Relaxed structures from a DFT study of these cases:
- a Ge dangling bond (backed by two Si and one Ge) with added F near the interface of SiO2 on relaxed Si0.25Ge0.75(001)
- a Ge dangling bond (backed by two Si and one Ge) near the interface of SiO2 on relaxed Si0.25Ge0.75(001)

They can include metastable forms and reference structures, such as a clean host or a free molecule. Learned potentials proposed many of the starting structures, and made any amorphous part.

A periodic cell (FGe70H4O72Si66, charge -1), relaxed in r2SCAN:
213
Lattice="11.2212 0 0 0 11.2212 0 0.0683 0.5976 30.4881" pbc="T T T"
O 10.602 5.55 0.085
O 11.15 0.325 0.332
O 5.388 9.311 0.448
O 3.583 11.136 0.43
Ge 6.687 1.19 0.497
Ge 1.692 7.431 0.48
Si 4.819 4.832 0.704
Si 6.701 6.398 0.709
Si 0.982 1.491 0.808
Si 10.094 10.38 0.812
Si 9.652 4.497 0.885
Si 5.902 8.383 1.708
Si 2.773 0.387 1.815
Ge 5.685 2.954 1.926
Ge 2.932 5.822 1.863
Ge 0.108 8.653 1.945
Ge 8.356 0.19 2.017
Ge 11.066 3.041 2.103
Ge 8.33 5.768 2.306
Ge 4.186 1.619 3.32
Ge 1.479 4.415 3.321
Ge 4.326 7.273 3.273
Ge 7.06 9.831 3.318
Ge 1.587 10.034 3.299
Ge 9.88 7.282 3.417
Ge 9.723 1.591 3.503
Ge 7.031 4.216 3.579
Ge 0.05 0.141 4.746
Ge 5.595 0.101 4.682
Si 2.927 8.632 4.713
Si 2.847 3.02 4.756
Ge 0.054 5.789 4.766
Ge 5.599 5.771 4.798
Si 8.49 8.62 4.821
Si 8.454 2.945 4.957
Ge 1.452 1.605 6.131
Ge 1.509 7.23 6.101
Si 4.22 9.985 6.129
Ge 7.008 1.515 6.171
Si 4.198 4.381 6.174
Si 9.884 4.364 6.17
Ge 7.089 7.188 6.164
Si 9.869 9.985 6.175
Ge 2.859 0.169 7.54
Ge 0.086 8.607 7.538
Ge 5.634 8.657 7.531
Ge 8.48 0.17 7.562
Ge 0.046 2.99 7.565
Ge 5.613 2.981 7.561
Ge 2.845 5.791 7.57
Ge 8.533 5.76 7.562
Ge 4.205 1.601 9.005
Ge 9.862 1.587 8.997
Ge 1.463 4.358 8.999
Ge 7.071 4.361 8.991
Ge 4.249 7.213 8.986
Ge 9.948 7.191 8.982
Ge 1.467 9.995 9.004
Ge 7.045 10.064 8.988
F 7.253 7.361 9.184
Si 8.262 8.414 10.216
Ge 5.629 0.203 10.413
Si 2.828 2.978 10.402
Si 8.472 2.975 10.38
Ge 0.04 5.732 10.407
Ge 5.598 5.743 10.43
Si 2.862 8.59 10.39
Ge 11.201 11.331 10.43
Si 9.696 9.858 11.637
Ge 1.437 1.585 11.783
Ge 7.09 1.612 11.806
Si 4.186 4.342 11.776
Si 9.821 4.34 11.776
Ge 1.46 7.165 11.773
Si 4.247 9.966 11.758
Ge 7.002 7.165 11.875
Ge 11.141 8.555 13.05
Ge 8.495 11.328 13.145
Ge 2.893 11.379 13.147
Ge 11.232 3 13.211
Ge 5.647 3.052 13.173
Ge 2.822 5.71 13.214
Ge 8.422 5.708 13.184
Ge 5.566 8.578 13.235
Ge 1.368 9.944 14.401
Ge 4.331 1.598 14.582
Ge 9.825 1.581 14.616
Ge 9.842 7.093 14.556
Ge 7.084 9.933 14.586
Ge 1.437 4.335 14.727
Ge 6.991 4.444 14.704
Ge 4.121 7.181 14.656
Si 8.505 8.529 15.932
Si 2.641 8.591 15.917
Ge 0.075 11.341 15.946
Si 2.876 2.87 16.05
Si 8.422 3 15.989
Ge 5.751 11.365 16.008
Ge 11.24 5.817 16.139
Ge 5.561 5.92 16.154
Ge 3.757 10.363 17.029
Si 2.031 0.855 17.123
Si 10.306 9.508 17.112
Si 7.212 1.546 17.347
Si 0.827 7.833 17.262
Si 4.262 4.296 17.388
Si 7.059 7.392 17.43
Ge 9.896 4.205 17.481
H 10.911 3.168 17.986
O 8.416 0.901 18.301
O 7.737 6.289 18.411
Si 5.55 2.668 18.544
O 3.303 5.074 18.525
O 6.491 8.558 18.466
H 3.946 10.007 18.502
O 9.893 9.934 18.66
O 1.855 0.804 18.791
O 1.03 7.709 18.916
O 4.366 1.61 18.986
Si 8.886 5.503 19.226
Si 9.013 11.08 19.382
Si 2.927 1.583 19.72
O 0.897 5.221 19.68
Si 2.385 4.619 19.779
O 9.948 6.61 19.787
O 2.273 3.037 19.875
O 6.22 3.17 19.937
Si 0.329 6.71 19.977
Si 6.659 9.163 19.958
O 7.716 10.378 20.064
O 9.978 0.618 20.467
O 8.162 4.829 20.524
O 5.218 9.698 20.511
Si 6.716 4.269 20.99
O 5.59 5.431 21.045
O 7.149 8.004 21.003
O 3.19 0.985 21.186
O 2.989 5.114 21.186
O 3.966 7.51 21.262
O 0.673 7.171 21.485
Si 4.23 5.978 21.706
Si 4.422 8.986 21.737
Si 10.564 11.463 21.938
O 3.13 9.82 22.213
O 10.056 9.946 22.156
O 0.952 11.446 22.196
O 6.86 3.512 22.4
Si 2.561 11.337 22.379
Si 6.94 7.982 22.611
O 5.534 8.762 22.926
O 9.909 1.237 23.026
Si 0.511 6.909 23.065
O 6.916 6.466 23.157
O 4.24 5.846 23.32
O 11.029 5.488 23.375
O 8.146 8.679 23.384
Si 9.667 9.145 23.49
O 10.753 7.998 23.728
O 3.102 0.645 23.813
O 1.937 7.002 23.806
Si 6.576 3.058 23.915
O 5.191 2.247 24.055
Si 9.33 1.957 24.349
O 9.848 3.464 24.348
O 7.718 2.004 24.354
Si 3.219 6.311 24.489
Si 10.147 5 24.64
Si 7.187 5.926 24.665
O 6.584 4.423 24.811
O 8.789 5.853 24.846
O 9.681 10.093 24.762
Si 4.09 1.387 24.866
O 2.807 5.01 25.338
O 3.934 7.395 25.446
O 9.817 1.23 25.713
O 3.193 2.437 25.696
O 6.532 7 25.701
O 4.784 11.59 25.935
O 11 5.143 25.997
Si 10.239 10.917 25.992
O 0.633 10.795 26.099
Si 3.231 3.879 26.402
Si 5.197 7.601 26.438
O 5.234 9.168 26.862
O 4.674 4.195 27.052
Si 4.528 10.598 27.21
O 9.598 10.287 27.337
O 2.919 10.451 27.355
Si 1.437 11.042 27.491
O 2.203 3.858 27.622
Si 10.754 5.094 27.588
O 1.334 1.394 27.801
O 5.016 6.717 27.781
O 9.248 5.6 27.926
O 10.959 3.575 28.155
Si 5.257 5.165 28.203
O 6.824 4.774 28.306
O 0.606 6.116 28.255
Si 1.193 2.881 28.393
O 5.054 11.183 28.643
Si 10.313 9.755 28.688
O 0.652 10.235 28.655
O 10.357 8.159 28.869
Si 8.09 5.448 29.045
Si 0.206 7.089 29.498
O 4.542 4.96 29.635
H 7.433 2.329 29.731
O 7.552 6.849 29.706
O 1.587 2.849 29.948
O 9.501 10.406 29.913
O 8.684 4.49 30.228
Si 5.113 11.357 30.286
H 2.757 9.05 30.421

A periodic cell (FGe70H4O72Si66, charge -1), relaxed in r2SCAN:
213
Lattice="11.2212 0 0 0 11.2212 0 0.0683 0.5976 30.4881" pbc="T T T"
O 10.583 5.55 0.08
O 11.143 0.321 0.332
O 5.376 9.299 0.437
O 3.576 11.127 0.411
Ge 6.682 1.179 0.492
Ge 1.679 7.423 0.476
Si 4.802 4.819 0.702
Si 6.684 6.384 0.705
Si 0.977 1.486 0.805
Si 10.089 10.378 0.816
Si 9.64 4.489 0.877
Si 5.885 8.373 1.7
Si 2.771 0.372 1.8
Ge 5.676 2.94 1.92
Ge 2.913 5.813 1.861
Ge 0.103 8.647 1.947
Ge 8.35 0.19 2.023
Ge 11.055 3.036 2.095
Ge 8.315 5.753 2.299
Ge 4.178 1.598 3.309
Ge 1.457 4.407 3.321
Ge 4.305 7.271 3.268
Ge 7.044 9.823 3.307
Ge 1.593 10.027 3.295
Ge 9.861 7.273 3.404
Ge 9.717 1.599 3.51
Ge 7.019 4.202 3.575
Ge 0.053 0.139 4.728
Si 2.83 2.997 4.733
Si 2.918 8.626 4.732
Ge 5.589 11.31 4.681
Ge 0.027 5.788 4.763
Ge 5.576 5.757 4.775
Si 8.473 8.613 4.805
Si 8.44 2.949 4.975
Ge 1.444 1.595 6.13
Si 4.177 4.359 6.134
Ge 1.474 7.22 6.106
Ge 7.056 7.183 6.14
Si 4.234 9.973 6.148
Si 9.863 9.982 6.133
Ge 7.005 1.493 6.175
Si 9.859 4.388 6.198
Ge 5.593 2.977 7.525
Ge 2.82 5.75 7.524
Ge 5.63 8.604 7.547
Ge 11.237 8.593 7.53
Ge 8.487 11.346 7.545
Ge 2.851 0.157 7.55
Ge 0.029 2.986 7.564
Ge 8.454 5.773 7.576
Ge 4.2 1.626 8.992
Ge 9.837 1.581 8.98
Ge 7.04 4.342 8.984
Ge 1.435 4.368 8.992
Ge 4.174 7.18 8.952
Ge 9.827 7.208 9.003
Ge 1.408 9.982 8.979
Ge 7.07 10.004 8.985
Ge 5.654 0.259 10.382
Si 2.828 3.004 10.396
Si 8.476 2.981 10.373
Ge 11.204 5.735 10.394
Ge 5.603 5.762 10.377
Si 2.757 8.562 10.359
Si 8.43 8.595 10.394
Ge 11.238 11.392 10.414
F 5.462 8.749 10.553
Si 4.417 9.781 11.576
Si 9.812 9.957 11.736
Ge 1.51 1.566 11.808
Ge 7.095 1.637 11.794
Si 9.848 4.302 11.773
Si 4.217 4.363 11.76
Ge 1.415 7.145 11.761
Ge 7.055 7.156 11.813
Ge 3.02 11.272 13.034
Ge 8.458 5.687 13.143
Ge 11.181 8.548 13.105
Ge 0.05 2.975 13.201
Ge 5.651 3.055 13.174
Ge 2.833 5.721 13.195
Ge 8.476 11.358 13.175
Ge 5.611 8.543 13.278
Ge 1.436 9.968 14.384
Ge 4.32 1.567 14.542
Ge 9.851 1.585 14.622
Ge 9.84 7.078 14.556
Ge 7.103 9.917 14.614
Ge 1.461 4.331 14.714
Ge 7.011 4.451 14.683
Ge 4.143 7.164 14.669
Si 8.526 8.518 15.948
Si 2.668 8.591 15.913
Ge 0.101 11.327 15.932
Si 2.896 2.855 16.03
Si 8.437 3.005 15.979
Ge 5.76 11.377 15.996
Ge 0.04 5.813 16.128
Ge 5.575 5.896 16.156
Ge 3.78 10.362 17.027
Si 2.048 0.85 17.113
Si 10.335 9.499 17.108
Si 7.226 1.546 17.337
Si 0.854 7.827 17.254
Si 4.276 4.271 17.38
Si 7.065 7.378 17.432
Ge 9.914 4.203 17.472
H 10.928 3.163 17.975
O 8.433 0.895 18.285
O 7.743 6.275 18.414
Si 5.56 2.653 18.543
O 3.311 5.061 18.507
O 6.49 8.539 18.469
H 3.969 10.01 18.501
O 9.918 9.934 18.654
O 1.866 0.798 18.781
O 1.049 7.693 18.91
O 4.383 1.589 18.988
Si 8.899 5.491 19.221
Si 9.026 11.075 19.368
Si 2.94 1.571 19.714
O 0.907 5.206 19.673
Si 2.398 4.61 19.765
O 9.96 6.6 19.78
O 2.293 3.028 19.871
O 6.226 3.162 19.937
Si 0.341 6.696 19.968
Si 6.667 9.156 19.955
O 7.728 10.368 20.044
O 9.982 0.614 20.462
O 8.177 4.814 20.521
O 5.23 9.696 20.513
Si 6.727 4.261 20.985
O 5.606 5.429 21.039
O 7.159 8.003 21.007
O 3.193 0.972 21.181
O 3.004 5.112 21.168
O 3.982 7.505 21.263
O 0.682 7.159 21.478
Si 4.243 5.971 21.698
Si 4.432 8.983 21.738
Si 10.565 11.457 21.932
O 3.135 9.811 22.212
O 10.052 9.942 22.153
O 0.953 11.435 22.192
O 6.862 3.508 22.399
Si 2.563 11.327 22.373
Si 6.945 7.98 22.613
O 5.542 8.763 22.929
O 9.912 1.233 23.021
Si 0.518 6.902 23.057
O 6.913 6.463 23.159
O 4.244 5.829 23.312
O 11.033 5.484 23.372
O 8.153 8.669 23.392
Si 9.673 9.139 23.489
O 10.764 7.995 23.719
O 3.102 0.639 23.807
O 1.943 6.993 23.798
Si 6.577 3.052 23.913
O 5.191 2.244 24.057
O 7.718 1.994 24.348
Si 9.331 1.952 24.342
O 9.845 3.46 24.339
Si 3.223 6.297 24.48
Si 10.148 4.995 24.634
Si 7.189 5.92 24.664
O 6.589 4.416 24.812
O 8.791 5.851 24.841
O 9.69 10.085 24.763
Si 4.087 1.379 24.861
O 2.806 4.998 25.33
O 3.939 7.38 25.438
O 9.821 1.228 25.707
O 3.187 2.424 25.695
O 6.537 6.989 25.707
O 4.778 11.578 25.929
O 10.995 5.132 25.995
Si 10.241 10.916 25.99
O 0.634 10.791 26.103
Si 3.224 3.869 26.396
Si 5.197 7.589 26.435
O 5.229 9.157 26.859
O 4.666 4.184 27.049
Si 4.526 10.588 27.204
O 9.595 10.295 27.339
O 2.918 10.443 27.361
Si 1.436 11.036 27.496
O 2.194 3.852 27.615
Si 10.744 5.085 27.584
O 1.333 1.387 27.808
O 5.008 6.706 27.779
O 9.238 5.591 27.922
O 10.951 3.567 28.154
Si 5.247 5.154 28.2
O 6.813 4.76 28.305
O 0.593 6.109 28.253
Si 1.187 2.876 28.392
O 5.059 11.176 28.633
Si 10.308 9.754 28.688
O 0.648 10.229 28.659
O 10.346 8.157 28.861
Si 8.079 5.437 29.04
Si 0.191 7.085 29.492
O 4.529 4.949 29.632
H 7.432 2.316 29.727
O 7.537 6.836 29.704
O 1.58 2.849 29.948
O 9.497 10.4 29.919
O 8.675 4.478 30.222
Si 5.109 11.347 30.275
H 2.748 9.038 30.419

A periodic cell (FGe70H4O72Si66, charge +1), relaxed in r2SCAN:
213
Lattice="11.2212 0 0 0 11.2212 0 0.0683 0.5976 30.4881" pbc="T T T"
O 10.557 5.563 0.103
O 11.129 0.306 0.337
O 5.36 9.283 0.442
O 3.562 11.104 0.431
Ge 6.664 1.157 0.485
Ge 1.659 7.412 0.46
Si 4.779 4.795 0.689
Si 6.663 6.354 0.694
Si 0.962 1.475 0.792
Si 10.076 10.361 0.806
Si 9.621 4.481 0.872
Si 5.872 8.342 1.683
Si 2.747 0.36 1.801
Ge 2.889 5.798 1.843
Ge 5.657 2.917 1.908
Ge 0.091 8.631 1.94
Ge 8.333 0.172 2.011
Ge 11.034 3.02 2.083
Ge 8.287 5.732 2.301
Ge 4.161 1.581 3.304
Ge 1.435 4.389 3.3
Ge 4.283 7.244 3.258
Ge 7.043 9.783 3.28
Ge 1.571 10.01 3.3
Ge 9.841 7.257 3.385
Ge 9.699 1.582 3.498
Ge 6.997 4.172 3.569
Ge 5.57 11.248 4.628
Ge 0.022 0.118 4.727
Si 2.801 2.982 4.717
Ge 11.216 5.762 4.737
Si 2.904 8.6 4.726
Ge 5.55 5.726 4.762
Si 8.468 8.596 4.801
Si 8.422 2.922 4.97
Ge 6.993 1.403 6.107
Ge 1.42 1.577 6.113
Si 4.147 4.334 6.123
Ge 7.051 7.147 6.111
Ge 1.427 7.206 6.075
Si 4.227 9.947 6.139
Si 9.839 4.373 6.191
Si 9.846 9.961 6.156
Ge 5.537 2.835 7.419
Ge 11.234 2.972 7.547
Ge 2.76 5.739 7.494
Ge 5.651 8.577 7.524
Ge 11.228 8.572 7.546
Ge 2.829 11.349 7.519
Ge 8.426 5.757 7.571
Ge 8.458 11.327 7.565
Ge 7.014 4.168 8.811
Ge 4.138 7.21 8.883
Ge 4.181 1.551 8.988
Ge 9.83 1.578 8.983
Ge 1.415 4.349 8.99
Ge 9.81 7.19 9.016
Ge 1.441 9.958 8.983
Ge 7.051 9.951 9.008
Ge 5.287 5.404 10.005
Si 2.82 2.974 10.381
Si 8.441 2.972 10.367
Ge 11.213 5.744 10.398
Si 2.843 8.579 10.387
Si 8.563 8.733 10.409
Ge 0.069 11.422 10.393
Ge 5.638 11.385 10.393
F 6.753 6.348 10.759
Si 4.233 9.974 11.733
Ge 1.466 1.627 11.8
Ge 7.087 1.597 11.786
Si 4.161 4.316 11.794
Si 9.803 4.349 11.762
Ge 1.446 7.159 11.757
Si 9.906 10.06 11.765
Ge 7.389 7.533 12.111
Ge 11.218 8.57 13.106
Ge 2.92 11.405 13.145
Ge 11.235 3.028 13.211
Ge 5.688 3.068 13.161
Ge 2.821 5.732 13.209
Ge 5.545 8.629 13.242
Ge 8.512 11.401 13.197
Ge 8.528 5.737 13.264
Ge 1.427 9.979 14.435
Ge 4.359 1.624 14.576
Ge 9.932 7.118 14.636
Ge 7.122 9.953 14.605
Ge 9.859 1.628 14.659
Ge 1.458 4.347 14.738
Ge 7.006 4.484 14.708
Ge 4.145 7.179 14.661
Si 2.691 8.617 15.935
Si 2.904 2.88 16.047
Si 8.45 3.051 16.009
Si 8.536 8.542 15.957
Ge 0.105 11.36 15.964
Ge 5.781 11.401 16.009
Ge 0.09 5.826 16.204
Ge 5.579 5.934 16.169
Ge 3.805 10.389 17.041
Si 2.065 0.871 17.133
Si 10.335 9.529 17.134
Si 0.875 7.862 17.297
Si 7.236 1.578 17.355
Si 4.274 4.31 17.4
Si 7.077 7.404 17.448
Ge 9.924 4.228 17.526
H 10.932 3.164 17.989
O 8.443 0.913 18.277
O 7.756 6.284 18.399
O 3.299 5.096 18.503
O 6.502 8.567 18.464
H 4.019 10.039 18.508
Si 5.569 2.689 18.564
O 9.908 9.954 18.666
O 1.886 0.808 18.787
O 1.065 7.749 18.941
O 4.381 1.639 18.999
Si 8.902 5.537 19.261
Si 9.019 11.101 19.388
Si 2.937 1.607 19.734
O 0.901 5.257 19.664
O 2.265 3.058 19.833
Si 2.384 4.642 19.77
O 9.966 6.66 19.77
O 6.281 3.202 19.92
Si 0.346 6.745 19.996
Si 6.661 9.177 19.965
O 7.709 10.401 20.039
O 9.977 0.64 20.466
O 5.213 9.702 20.496
O 8.179 4.874 20.556
Si 6.731 4.292 21.011
O 5.59 5.438 21.038
O 7.157 8.02 21.002
O 3.189 1.018 21.196
O 2.997 5.119 21.172
O 3.968 7.515 21.258
O 0.679 7.193 21.5
Si 4.232 5.986 21.711
Si 4.418 8.995 21.733
Si 10.56 11.477 21.944
O 3.124 9.834 22.186
O 10.042 9.963 22.151
O 0.949 11.457 22.18
O 6.852 3.513 22.404
Si 2.557 11.348 22.378
Si 6.938 7.992 22.615
O 5.534 8.778 22.916
O 9.908 1.252 23.026
Si 0.513 6.935 23.085
O 6.902 6.474 23.157
O 4.233 5.844 23.32
O 11.028 5.514 23.38
O 8.147 8.681 23.385
Si 9.662 9.165 23.494
O 10.761 8.032 23.738
O 3.099 0.64 23.811
O 1.943 7.021 23.811
Si 6.571 3.059 23.926
O 5.184 2.252 24.067
Si 9.326 1.971 24.349
O 9.83 3.482 24.324
O 7.713 2.002 24.356
Si 3.213 6.308 24.494
Si 10.138 5.011 24.634
Si 7.184 5.933 24.666
O 6.586 4.428 24.814
O 8.786 5.872 24.842
O 9.66 10.122 24.759
Si 4.079 1.385 24.868
O 2.783 5.004 25.328
O 3.934 7.379 25.458
O 9.827 1.255 25.715
O 3.168 2.427 25.692
O 6.532 6.999 25.71
O 4.764 11.583 25.939
O 10.985 5.129 25.999
Si 10.227 10.936 25.991
O 0.619 10.788 26.104
Si 3.204 3.872 26.389
Si 5.196 7.592 26.447
O 5.228 9.158 26.871
O 4.649 4.189 27.038
Si 4.511 10.583 27.203
O 9.578 10.308 27.338
O 2.905 10.425 27.365
Si 1.425 11.023 27.495
O 2.182 3.85 27.616
Si 10.731 5.066 27.583
O 1.334 1.373 27.82
O 5.016 6.706 27.793
O 9.225 5.572 27.926
O 10.939 3.549 28.155
Si 5.232 5.147 28.192
O 6.793 4.734 28.316
O 0.575 6.086 28.271
Si 1.179 2.866 28.385
O 5.037 11.171 28.641
Si 10.291 9.749 28.675
O 0.632 10.217 28.661
O 10.325 8.149 28.853
Si 8.063 5.414 29.035
Si 0.16 7.075 29.486
O 4.507 4.934 29.626
H 7.423 2.31 29.735
O 7.525 6.813 29.709
O 1.568 2.844 29.949
O 9.481 10.378 29.921
O 8.661 4.462 30.226
Si 5.088 11.328 30.272
H 2.739 9.033 30.435

A periodic cell (FGe70H4O72Si66, net moment 1 μB), relaxed in r2SCAN:
213
Lattice="11.2212 0 0 0 11.2212 0 0.0683 0.5976 30.4881" pbc="T T T"
O 10.594 5.557 0.08
O 11.152 0.314 0.343
O 5.385 9.295 0.434
O 3.587 11.123 0.425
Ge 6.688 1.171 0.483
Ge 1.686 7.424 0.46
Si 4.811 4.812 0.695
Si 6.698 6.377 0.702
Si 0.984 1.484 0.8
Si 10.097 10.371 0.816
Si 9.651 4.489 0.861
Si 5.897 8.368 1.691
Si 2.778 0.372 1.805
Ge 2.92 5.812 1.848
Ge 5.686 2.932 1.916
Ge 0.117 8.639 1.946
Ge 8.356 0.188 2.018
Ge 11.059 3.038 2.087
Ge 8.331 5.743 2.296
Ge 4.187 1.599 3.312
Ge 1.467 4.405 3.303
Ge 4.316 7.261 3.256
Ge 7.062 9.813 3.297
Ge 1.599 10.024 3.296
Ge 9.878 7.261 3.397
Ge 9.722 1.6 3.495
Ge 7.036 4.188 3.565
Ge 0.055 0.142 4.725
Si 2.833 3.003 4.731
Si 2.938 8.617 4.726
Ge 5.603 11.295 4.672
Ge 5.591 5.748 4.765
Ge 0.048 5.779 4.764
Si 8.489 8.601 4.8
Si 8.452 2.935 4.979
Ge 1.448 1.597 6.123
Si 4.187 4.362 6.125
Ge 1.493 7.227 6.097
Ge 7.087 7.156 6.128
Si 4.249 9.964 6.144
Si 9.871 9.978 6.125
Ge 7.004 1.478 6.166
Si 9.874 4.379 6.187
Ge 2.862 0.151 7.539
Ge 5.578 2.953 7.514
Ge 2.856 5.774 7.533
Ge 0.046 8.609 7.524
Ge 5.654 8.581 7.541
Ge 0.041 2.982 7.576
Ge 8.479 5.757 7.582
Ge 8.474 11.32 7.553
Ge 7.037 4.285 8.95
Ge 9.857 1.528 8.965
Ge 4.222 1.57 8.994
Ge 1.501 4.353 8.974
Ge 4.24 7.185 8.973
Ge 9.892 7.21 8.98
Ge 7.074 9.941 8.996
Ge 1.468 9.967 8.982
Si 8.449 2.863 10.354
Si 2.865 2.979 10.402
Ge 5.626 5.742 10.389
Ge 0.121 5.757 10.383
Si 2.875 8.591 10.389
Si 8.454 8.577 10.408
Ge 0.047 11.365 10.418
Ge 5.645 11.365 10.403
F 8.615 5.59 10.555
Si 9.617 4.538 11.563
Si 4.219 9.989 11.747
Si 9.809 9.969 11.742
Ge 7.075 1.567 11.805
Ge 1.421 1.66 11.796
Si 4.212 4.373 11.77
Ge 1.498 7.173 11.772
Ge 7.009 7.204 11.816
Ge 11.137 3.128 13.129
Ge 11.18 8.537 13.091
Ge 2.878 11.416 13.148
Ge 5.664 3.062 13.17
Ge 2.834 5.713 13.232
Ge 5.554 8.607 13.208
Ge 8.496 11.366 13.21
Ge 8.389 5.744 13.27
Ge 1.379 9.969 14.416
Ge 4.327 1.621 14.576
Ge 9.859 1.648 14.612
Ge 9.84 7.111 14.599
Ge 7.078 9.932 14.592
Ge 1.411 4.332 14.708
Ge 6.968 4.457 14.749
Ge 4.129 7.204 14.653
Si 2.65 8.613 15.927
Ge 0.073 11.364 15.949
Si 2.869 2.887 16.045
Si 8.429 3.019 16.008
Si 8.501 8.55 15.96
Ge 5.748 11.383 16.005
Ge 11.254 5.824 16.158
Ge 5.537 5.939 16.179
Ge 3.763 10.385 17.038
Si 2.033 0.872 17.126
Si 10.304 9.533 17.128
Si 0.828 7.851 17.274
Si 7.206 1.561 17.352
Si 4.24 4.314 17.401
Si 7.049 7.403 17.448
Ge 9.898 4.222 17.507
H 10.915 3.181 18.001
O 8.404 0.907 18.302
O 7.726 6.29 18.413
Si 5.541 2.688 18.549
O 3.269 5.076 18.531
O 6.481 8.569 18.475
H 3.964 10.029 18.508
O 9.896 9.957 18.671
O 1.849 0.819 18.787
O 1.03 7.725 18.922
O 4.35 1.641 18.994
Si 8.88 5.526 19.245
Si 9.002 11.095 19.394
Si 2.911 1.599 19.731
O 0.874 5.24 19.695
Si 2.357 4.628 19.795
O 9.938 6.645 19.783
O 2.24 3.046 19.889
O 6.24 3.189 19.924
Si 0.318 6.735 19.989
Si 6.649 9.173 19.971
O 7.706 10.387 20.067
O 9.964 0.635 20.475
O 8.16 4.854 20.544
O 5.207 9.706 20.517
Si 6.713 4.28 20.998
O 5.576 5.431 21.044
O 7.141 8.011 21.009
O 3.179 0.986 21.186
O 2.975 5.121 21.194
O 3.959 7.514 21.264
O 0.66 7.202 21.493
Si 4.22 5.983 21.712
Si 4.411 8.99 21.744
Si 10.552 11.47 21.945
O 3.117 9.822 22.215
O 10.036 9.956 22.16
O 0.94 11.448 22.193
O 6.849 3.511 22.4
Si 2.548 11.338 22.38
Si 6.93 7.985 22.617
O 5.525 8.766 22.931
O 9.903 1.245 23.033
Si 0.501 6.931 23.073
O 6.904 6.466 23.157
O 4.232 5.85 23.324
O 11.013 5.509 23.369
O 8.138 8.676 23.392
Si 9.654 9.158 23.499
O 10.752 8.022 23.744
O 3.089 0.647 23.812
O 1.93 7.009 23.808
Si 6.567 3.059 23.917
O 5.18 2.252 24.056
O 9.829 3.477 24.333
O 7.707 2.003 24.356
Si 9.32 1.967 24.351
Si 3.207 6.312 24.492
Si 10.135 5.01 24.631
Si 7.179 5.928 24.665
O 6.58 4.423 24.812
O 8.78 5.864 24.85
O 9.655 10.111 24.768
Si 4.078 1.388 24.862
O 2.79 5.007 25.333
O 3.92 7.389 25.457
O 9.816 1.25 25.718
O 3.18 2.432 25.698
O 6.522 6.997 25.704
O 4.772 11.587 25.929
O 10.994 5.136 25.988
Si 10.225 10.933 25.994
O 0.619 10.795 26.101
Si 3.219 3.878 26.394
Si 5.189 7.598 26.44
O 5.227 9.165 26.863
O 4.664 4.197 27.042
Si 4.518 10.594 27.198
O 9.585 10.31 27.345
O 2.91 10.446 27.357
Si 1.429 11.039 27.488
O 2.2 3.859 27.623
Si 10.749 5.088 27.575
O 1.329 1.39 27.806
O 5.013 6.716 27.789
O 9.244 5.598 27.919
O 10.954 3.574 28.156
Si 5.249 5.161 28.193
O 0.598 6.113 28.246
O 6.815 4.763 28.301
Si 1.189 2.879 28.387
O 5.05 11.18 28.633
Si 10.305 9.759 28.683
O 0.644 10.234 28.658
O 10.346 8.16 28.858
Si 8.084 5.438 29.03
Si 0.192 7.088 29.479
O 4.537 4.945 29.631
H 7.444 2.321 29.729
O 7.547 6.835 29.706
O 1.582 2.846 29.947
O 9.5 10.392 29.927
O 8.681 4.479 30.215
Si 5.112 11.341 30.269
H 2.76 9.045 30.424
